Relaxed structures from a DFT study of these cases, among others:
- the reaction Ga(CH3)2* + F* + CH4(g) → Ga(CH3)3* + HF(g) at a top Ga atom (originally bonded to 6 F) on GaF3(01-12) at its sixfold site
- the reaction Ga(CH3)3* → Ga vacancy + Ga(CH3)3(g) at a top Ga atom (originally bonded to 6 F) on GaF3(01-12) at its sixfold site
- the reaction Ga* + 3 F* → Ga vacancy + GaF3(g) at a top Ga atom (originally bonded to 6 F) on GaF3(01-12) at its sixfold site
- the reaction Ga* + 3 F* + 3 CH4(g) → Ga vacancy + Ga(CH3)3(g) + 3 HF(g) at a top Ga atom (originally bonded to 6 F) on GaF3(01-12) at its sixfold site
- the vacancy left by removing a top Ga atom (originally bonded to 6 F) and 3 F on GaF3(01-12) at its sixfold site
- the etch reaction GaF3(s) + 3 CH4(g) → Ga(CH3)3(g) + 3 HF(g) of bulk GaF3 (R-3c)
- gaseous Ga(CH3)3
- the reaction Ga(CH3)2* + F* + Al(CH3)3(g) → Ga(CH3)3* + AlF(CH3)2(g) at a top Ga atom (originally bonded to 6 F) on GaF3(01-12) at its sixfold site

They can include metastable forms and reference structures, such as a clean host or a free molecule. Learned potentials proposed many of the starting structures, and made any amorphous part.

A slab (C3F141Ga48H9), relaxed in r2SCAN+rVV10 with the first 56 atoms held:
201
Lattice="14.2072 0 0 0.9766 14.1736 0 0 0 30" pbc="T T F"
F 6.819 0.623 6
F 13.922 0.623 6
F 3.511 4.167 6.001
F 10.614 4.166 6
F 7.306 7.71 6
F 14.411 7.71 6
F 3.999 11.253 6
F 11.103 11.253 6
F 2.131 0.551 7.268
F 9.235 0.551 7.268
F 4.355 1.89 7.332
F 11.459 1.89 7.331
F 5.927 4.095 7.269
F 13.031 4.095 7.268
F 1.047 5.433 7.332
F 8.151 5.433 7.331
F 2.62 7.638 7.269
F 9.723 7.638 7.268
F 4.843 8.977 7.332
F 11.947 8.977 7.331
F 6.415 11.182 7.269
F 13.519 11.181 7.269
F 1.536 12.52 7.332
F 8.639 12.52 7.331
Ga 0.254 0.226 7.605
Ga 7.357 0.226 7.605
Ga 4.05 3.77 7.606
Ga 11.153 3.77 7.605
Ga 0.742 7.313 7.606
Ga 7.846 7.313 7.605
Ga 4.538 10.857 7.606
Ga 11.642 10.857 7.605
Ga 3.792 0.278 8.02
Ga 10.896 0.278 8.02
Ga 0.484 3.821 8.02
Ga 7.588 3.821 8.02
Ga 4.28 7.365 8.02
Ga 11.384 7.365 8.02
Ga 0.973 10.908 8.02
Ga 8.076 10.908 8.02
F 7.137 2.047 8.249
F 14.241 2.047 8.249
F 2.252 3.317 8.225
F 9.355 3.317 8.225
F 3.829 5.591 8.25
F 10.933 5.591 8.249
F 6.048 6.86 8.226
F 13.151 6.86 8.225
F 7.626 9.134 8.249
F 14.729 9.134 8.25
F 2.74 10.403 8.226
F 9.844 10.403 8.225
F 4.318 12.678 8.249
F 11.421 12.678 8.249
F 6.536 13.947 8.225
F 13.639 13.947 8.225
F 4.543 3.447 9.487
F 11.685 3.453 9.468
F 1.239 6.997 9.485
F 8.385 7.005 9.474
F 5.055 10.547 9.467
F 12.163 10.538 9.467
F 1.749 14.063 9.457
F 8.863 14.076 9.459
F 3.407 0.865 9.713
F 10.517 0.894 9.705
F 7.227 4.431 9.706
F 14.265 4.476 9.669
F 3.943 7.918 9.738
F 11.049 7.97 9.721
F 7.705 11.512 9.707
F 14.796 11.507 9.707
F 0.983 2.237 10.789
F 8.137 2.245 10.844
F 6.286 7.979 10.835
F 10.054 11.53 10.844
F 5.761 0.884 10.851
F 12.865 0.901 10.853
F 2.465 4.428 10.874
F 9.587 4.45 10.864
F 4.813 5.733 10.871
F 11.925 5.801 10.894
F 1.484 9.322 10.907
F 8.62 9.329 10.914
F 2.94 11.526 10.858
F 5.286 12.873 10.897
F 12.395 12.891 10.868
F 13.389 7.976 10.959
Ga 0.461 0.463 11.198
Ga 7.568 0.481 11.2
Ga 11.374 4.025 11.216
Ga 8.052 7.556 11.241
Ga 4.745 11.078 11.233
Ga 11.85 11.111 11.214
Ga 4.279 4.008 11.283
Ga 0.991 7.539 11.267
Ga 0.709 4.017 11.356
Ga 4.021 0.47 11.483
Ga 11.121 0.488 11.467
Ga 7.827 4.015 11.464
Ga 4.563 7.524 11.549
Ga 11.62 7.577 11.503
Ga 1.201 11.107 11.469
Ga 8.306 11.114 11.473
F 2.199 0.077 11.839
F 9.318 0.078 11.834
F 3.714 2.293 11.839
F 10.844 2.321 11.839
F 6.038 3.543 11.812
F 13.129 3.61 11.827
F 0.421 5.808 11.845
F 7.549 5.833 11.837
F 2.708 7.107 11.834
F 9.816 7.151 11.843
F 4.218 9.384 11.834
F 6.509 10.682 11.82
F 13.592 10.701 11.828
F 0.894 12.942 11.824
F 8.024 12.95 11.826
F 11.325 9.405 11.855
F 0.087 1.114 12.975
F 7.196 1.139 12.963
F 11.109 4.682 13.019
F 7.655 8.164 13.046
F 4.392 11.727 12.993
F 11.484 11.769 12.983
F 1.21 3.504 13.094
F 3.881 4.543 13.118
F 0.716 8.114 13.107
F 11.661 0.152 13.229
F 8.484 3.657 13.181
F 5.047 7.114 13.194
F 1.719 10.77 13.213
F 8.893 10.805 13.21
F 4.539 0.192 13.26
F 12.174 7.261 13.274
F 6.366 4.568 14.229
F 6.813 11.855 14.312
F 11.968 2.48 14.391
F 1.223 5.835 14.446
F 10.054 8.151 14.418
F 13.836 11.721 14.446
F 2.04 13.063 14.394
F 2.441 1.062 14.509
F 9.585 1.09 14.471
F 8.623 6.024 14.451
F 9.185 13.142 14.452
Ga 0.663 0.649 14.646
Ga 7.768 0.74 14.648
F 4.765 2.498 14.606
F 12.407 9.573 14.552
Ga 11.521 4.235 14.734
Ga 8.256 7.846 14.731
Ga 5.019 11.323 14.677
Ga 12.043 11.39 14.68
Ga 0.959 4.054 14.816
Ga 4.551 4.341 14.853
Ga 1.101 7.755 14.861
F 5.536 9.663 14.852
Ga 8.051 4.254 14.984
Ga 8.522 11.404 15.035
Ga 4.272 0.694 15.128
Ga 11.38 0.718 15.067
F 13.371 4.49 15.078
Ga 11.805 7.816 15.109
Ga 1.457 11.321 15.067
F 3.283 10.893 15.317
F 13.234 0.249 15.36
F 6.137 0.291 15.381
F 0.456 2.352 15.446
F 7.597 2.407 15.389
F 9.893 3.79 15.403
F 11.354 5.936 15.413
F 0.878 9.544 15.369
F 8.163 9.572 15.393
F 10.401 10.98 15.386
F 4.804 13.005 15.429
F 2.586 3.848 15.513
F 13.633 7.356 15.511
F 11.897 13.073 15.458
F 2.626 7.592 15.675
H 4.782 6.536 15.861
F 7.159 7.385 16.109
C 4.707 5.562 16.351
F 7.697 4.698 16.649
F 11.13 1.388 16.661
F 11.376 8.284 16.736
H 4.302 8.864 16.711
F 1.123 11.961 16.661
F 8.152 11.956 16.655
F 3.887 1.169 16.764
H 5.628 5.244 16.848
H 3.838 5.523 16.999
C 4.842 8.893 17.652
H 5.394 9.833 17.729
Ga 6.108 7.462 17.788
H 4.141 8.832 18.486
H 7.782 5.739 18.56
C 7.114 6.434 19.06
H 6.431 5.885 19.71
H 7.687 7.13 19.677
